Relaxed crystal structures

Gd2Al3Ge4 (Cmce), relaxed in r2SCAN:
{"group": "Cmce", "cell": {"a": 6.039, "b": 14.74, "c": 7.854}, "sites": [["Gd", "8f", 0, 0.1141, 0.4193], ["Al", "4a", 0, 0, 0], ["Al", "8e", 0.25, 0.2841, 0.25], ["Ge", "8e", 0.25, 0.4541, 0.25], ["Ge", "8f", 0, 0.1862, 0.0542]]}

U2Al3C4 (P63/mmc), relaxed in r2SCAN:
{"group": "P6_3/mmc", "cell": {"a": 3.414, "c": 23.608}, "sites": [["U", "4f", "1/3", "2/3", 0.5635], ["Al", "2c", "1/3", "2/3", 0.25], ["Al", "4e", 0, 0, 0.165], ["C", "2a", 0, 0, 0], ["C", "2b", 0, 0, 0.25], ["C", "4f", "1/3", "2/3", 0.1358]]}

Ti2Al3C4 (P63/mmc), relaxed in r2SCAN:
{"group": "P6_3/mmc", "cell": {"a": 3.241, "c": 21.261}, "sites": [["Ti", "4f", "1/3", "2/3", 0.5548], ["Al", "2c", "1/3", "2/3", 0.25], ["Al", "4e", 0, 0, 0.1545], ["C", "2a", 0, 0, 0], ["C", "2b", 0, 0, 0.25], ["C", "4f", "1/3", "2/3", 0.1214]]}

Ti2Al3B4 (P3m1), relaxed in r2SCAN:
{"group": "P3m1", "cell": {"a": 2.996, "c": 26.211}, "sites": [["Ti", "1a", 0, 0, 0], ["Ti", "1a", 0, 0, 0.1214], ["Ti", "1a", 0, 0, 0.2455], ["Ti", "1a", 0, 0, 0.3682], ["B", "1b", "1/3", "2/3", 0.0592], ["B", "1c", "2/3", "1/3", 0.0596], ["B", "1b", "1/3", "2/3", 0.1833], ["B", "1c", "2/3", "1/3", 0.1835], ["B", "1b", "1/3", "2/3", 0.3068], ["B", "1c", "2/3", "1/3", 0.307], ["B", "1b", "1/3", "2/3", 0.4313], ["B", "1c", "2/3", "1/3", 0.4325], ["Al", "1a", 0, 0, 0.4945], ["Al", "1b", "1/3", "2/3", 0.5781], ["Al", "1c", "2/3", "1/3", 0.6618], ["Al", "1a", 0, 0, 0.7461], ["Al", "1b", "1/3", "2/3", 0.8293], ["Al", "1c", "2/3", "1/3", 0.9151]]}

Ni4Al3Si2 (R-3m), relaxed in r2SCAN:
{"group": "R-3m", "cell": {"a": 3.997, "c": 23.958}, "sites": [["Al", "6c", 0, 0, 0.0991], ["Ni", "6c", 0, 0, 0.208], ["Si", "6c", 0, 0, 0.3028], ["Ni", "6c", 0, 0, 0.3962], ["Al", "3b", 0, 0, 0.5]]}

Ni4Be2Al3 (I4/mmm), relaxed in r2SCAN:
{"group": "I4/mmm", "cell": {"a": 2.783, "c": 24.859}, "sites": [["Al", "2a", 0, 0, 0], ["Ni", "4e", 0, 0, 0.439], ["Al", "4e", 0, 0, 0.1202], ["Ni", "4e", 0, 0, 0.3207], ["Be", "4e", 0, 0, 0.2265]]}

Ni4Be2Al3 (I4/mmm), relaxed in PBE:
{"group": "I4/mmm", "cell": {"a": 2.81, "c": 25.06}, "sites": [["Al", "2a", 0, 0, 0], ["Ni", "4e", 0, 0, 0.4388], ["Al", "4e", 0, 0, 0.1206], ["Ni", "4e", 0, 0, 0.32], ["Be", "4e", 0, 0, 0.2268]]}

Hf2Al3C4 (P63/mmc), relaxed in PBE:
{"group": "P6_3/mmc", "cell": {"a": 3.338, "c": 22.159}, "sites": [["Hf", "4f", "1/3", "2/3", 0.5577], ["Al", "2c", "1/3", "2/3", 0.25], ["Al", "4e", 0, 0, 0.1585], ["C", "2a", 0, 0, 0], ["C", "2b", 0, 0, 0.25], ["C", "4f", "1/3", "2/3", 0.1269]]}

Ti4Al3C2 (P3m1), relaxed in r2SCAN:
{"group": "P3m1", "cell": {"a": 3.022, "c": 16.211}, "sites": [["Ti", "1a", 0, 0, 0], ["C", "1c", "2/3", "1/3", 0.0799], ["Ti", "1b", "1/3", "2/3", 0.1474], ["Al", "1a", 0, 0, 0.2911], ["Ti", "1c", "2/3", "1/3", 0.4308], ["Al", "1b", "1/3", "2/3", 0.5684], ["Al", "1a", 0, 0, 0.7102], ["Ti", "1c", "2/3", "1/3", 0.8527], ["C", "1b", "1/3", "2/3", 0.9194]]}

Hf2Al3C4 (P3m1), relaxed in r2SCAN:
{"group": "P3m1", "cell": {"a": 3.321, "c": 11.105}, "sites": [["C", "1a", 0, 0, 0], ["Hf", "1c", "2/3", "1/3", 0.1125], ["C", "1b", "1/3", "2/3", 0.2562], ["Al", "1a", 0, 0, 0.3114], ["Al", "1b", "1/3", "2/3", 0.4767], ["C", "1a", 0, 0, 0.4954], ["Al", "1a", 0, 0, 0.6791], ["C", "1c", "2/3", "1/3", 0.75], ["Hf", "1b", "1/3", "2/3", 0.8823]]}

Hf2Al3C4 (R-3m), relaxed in r2SCAN:
{"group": "R-3m", "cell": {"a": 3.327, "c": 66.113}, "sites": [["Hf", "3a", 0, 0, 0], ["Hf", "3b", 0, 0, 0.5], ["Hf", "6c", 0, 0, 0.1278], ["Al", "6c", 0, 0, 0.3001], ["Al", "6c", 0, 0, 0.398], ["Al", "6c", 0, 0, 0.2393], ["C", "6c", 0, 0, 0.3553], ["C", "6c", 0, 0, 0.27], ["C", "6c", 0, 0, 0.4371], ["C", "6c", 0, 0, 0.1873]]}
